Relaxed point defects in GdY2Zn3 (P4/mmm)

Each is one defect in a periodic cell, named by the atoms that it adds and removes. Nearby atoms may have rearranged, and its site needn't be the most stable one. Unless it was free, the lattice is the bulk crystal's, which may come from another functional.

One Zn vacancy (Gd8Y16Zn23, net moment 62.8 μB), relaxed in r2SCAN:
47
Lattice="7.1401 7.1401 0 -7.1401 7.1401 0 0 0 10.7283" pbc="T T T"
Gd 0.018 0.018 0.01
Gd 0.018 3.552 0.01
Gd 3.552 3.552 0.01
Gd -3.588 7.158 0.01
Zn -1.785 5.355 1.836
Zn 1.785 5.385 1.837
Zn 5.355 5.355 1.836
Zn -1.756 8.925 1.837
Zn 1.785 8.925 1.839
Zn 5.326 8.925 1.837
Zn 1.785 12.466 1.837
Y 0.009 0.009 3.574
Y -3.569 3.571 3.581
Y 0.009 3.561 3.574
Y 3.561 3.561 3.574
Y -3.579 7.149 3.574
Y -0.001 7.139 3.581
Y 3.571 7.139 3.581
Y -0.001 10.712 3.581
Zn -1.779 1.785 5.354
Zn 1.785 1.785 5.436
Zn 1.785 5.349 5.354
Zn -5.355 5.362 5.354
Zn -1.785 5.355 5.351
Zn 5.355 5.355 5.351
Zn -1.791 8.925 5.354
Zn 1.785 8.925 5.351
Y -0.021 3.591 7.148
Y 3.591 3.591 7.148
Y -3.549 7.119 7.148
Y 0.004 7.144 7.147
Y 3.566 7.144 7.147
Y 7.119 7.119 7.148
Y 0.004 10.706 7.147
Y 3.566 10.706 7.147
Zn 1.785 1.785 8.825
Zn -1.776 1.785 8.899
Zn 1.785 5.346 8.899
Zn -5.355 5.364 8.899
Zn -1.785 5.355 8.903
Zn 5.355 5.355 8.903
Zn -1.794 8.925 8.899
Zn 1.785 8.925 8.897
Gd -3.569 3.571 10.719
Gd -0.001 7.139 10.719
Gd 3.571 7.139 10.719
Gd -0.001 10.711 10.719
